Relaxed point defects in Sn7Hf5O24 (P2)

Each is one defect in a periodic cell, named by the atoms that it adds and removes. Nearby atoms may have rearranged, and its site needn't be the most stable one. Unless it was free, the lattice is the bulk crystal's, which may come from another functional.

One interstitial H atom (HHf20O96Sn28, charge +1), loosely relaxed in r2SCAN+rVV10:
145
Lattice="0 11.4302 0 0.0705 5.7151 -10.431 -14.423 0 0.0473" pbc="T T T"
Sn -4.738 6.638 -10.392
Sn 0.065 6.698 -10.422
Hf -11.926 9.563 -10.377
Sn -14.35 12.399 -10.381
Sn -4.776 12.376 -10.399
Hf -11.945 15.296 -10.385
O -3.448 7.948 -9.543
O -13.046 7.988 -9.482
O -8.251 7.971 -9.525
O -13.243 10.835 -9.467
O -3.714 10.814 -9.488
O -8.221 10.873 -9.467
O -13.047 13.692 -9.49
O -8.248 13.687 -9.498
O -3.472 13.654 -9.536
O -8.43 16.534 -9.515
O -3.661 16.518 -9.484
O -13.262 16.55 -9.47
H -7.329 11.358 -9.127
O -10.638 6.327 -8.715
O -5.875 6.31 -8.694
O -1.031 6.34 -8.716
O -6.049 9.147 -8.709
O -10.825 9.189 -8.668
O -1.296 9.194 -8.71
O -10.584 12.031 -8.719
O -6.052 11.967 -8.727
O -1.041 12.049 -8.728
O -10.854 14.895 -8.676
O -6.045 14.878 -8.687
O -1.293 14.895 -8.712
Hf 0.047 4.687 -7.823
Sn -9.555 4.767 -7.813
Sn -4.776 4.756 -7.775
Hf -11.958 7.562 -7.767
Sn -7.162 7.602 -7.795
Hf -2.364 7.564 -7.823
Sn -4.79 10.435 -7.773
Hf 0.047 10.413 -7.825
Sn -9.56 10.47 -7.77
Hf -11.952 13.28 -7.779
Hf -2.37 13.279 -7.826
Sn -7.177 13.406 -7.743
O -13.284 6.333 -6.877
O -8.461 6.33 -6.908
O -3.689 6.328 -6.888
O -13.03 9.194 -6.897
O -8.258 9.185 -6.918
O -3.459 9.179 -6.923
O -8.451 12.048 -6.914
O -13.286 12.057 -6.878
O -3.748 12.056 -6.939
O -13.027 14.897 -6.894
O -8.278 14.923 -6.875
O -3.464 14.896 -6.928
O -10.656 5.11 -6.096
O -5.895 5.121 -6.078
O -1.062 5.107 -6.125
O -10.874 7.962 -6.055
O -6.07 7.979 -6.088
O -1.262 7.976 -6.112
O -10.665 10.833 -6.089
O -5.9 10.823 -6.087
O -1.07 10.834 -6.128
O -10.872 13.672 -6.062
O -6.066 13.709 -6.062
O -1.274 13.688 -6.113
Sn -7.172 3.847 -5.16
Hf -2.392 3.847 -5.213
Hf -11.967 3.85 -5.166
Sn -9.569 6.676 -5.193
Sn -4.797 6.68 -5.174
Sn 0.03 6.678 -5.219
Sn -7.178 9.528 -5.186
Hf -11.983 9.571 -5.167
Hf -2.377 9.557 -5.208
Sn -9.564 12.396 -5.197
Sn -4.793 12.384 -5.184
Sn 0.032 12.407 -5.216
O -13.291 5.115 -4.258
O -8.468 5.124 -4.281
O -3.706 5.101 -4.284
O -3.476 7.948 -4.32
O -13.1 7.982 -4.285
O -8.293 7.977 -4.297
O -13.299 10.835 -4.256
O -8.467 10.826 -4.305
O -3.704 10.809 -4.299
O -13.09 13.697 -4.271
O -8.288 13.694 -4.312
O -3.481 13.661 -4.326
O -6.087 3.444 -3.465
O -1.323 3.473 -3.494
O -10.671 6.327 -3.465
O -5.914 6.309 -3.474
O -1.062 6.336 -3.504
O -10.904 9.185 -3.458
O -6.085 9.16 -3.476
O -1.322 9.185 -3.485
O -10.666 12.043 -3.485
O -5.907 12.006 -3.493
O -1.072 12.057 -3.508
O -10.893 3.474 -3.445
Hf -11.993 1.85 -2.556
Sn -7.2 1.854 -2.625
Hf -2.4 1.851 -2.604
Sn -4.809 4.748 -2.576
Hf 0.016 4.69 -2.606
Sn -9.574 4.75 -2.584
Hf -12.016 7.576 -2.575
Sn -7.197 7.609 -2.588
Hf -2.399 7.554 -2.603
Hf 0.004 10.421 -2.602
Sn -9.579 10.457 -2.603
Sn -4.805 10.455 -2.579
O -8.301 3.422 -1.706
O -13.055 3.485 -1.666
O -3.499 3.464 -1.713
O -13.31 6.33 -1.651
O -8.476 6.317 -1.677
O -3.728 6.313 -1.669
O -13.083 9.194 -1.671
O -8.314 9.153 -1.684
O -3.497 9.169 -1.716
O -8.476 12.012 -1.697
O -3.711 12.02 -1.682
O -13.328 12.062 -1.65
O -6.076 2.189 -0.919
O -1.305 2.273 -0.888
O -5.929 5.078 -0.867
O -1.1 5.113 -0.907
O -10.93 7.969 -0.859
O -6.119 7.953 -0.861
O -1.304 7.971 -0.888
O -10.688 10.812 -0.892
O -5.908 10.798 -0.865
O -1.105 10.832 -0.899
O -10.908 2.236 -0.841
O -10.597 5.073 -0.811
Sn -9.597 0.947 0.001
Sn -7.152 3.688 -0.044
Hf -2.434 3.857 0.003
Sn -9.608 6.738 -0.013
Sn -7.211 9.529 0.022
Hf -2.425 9.555 -0.004
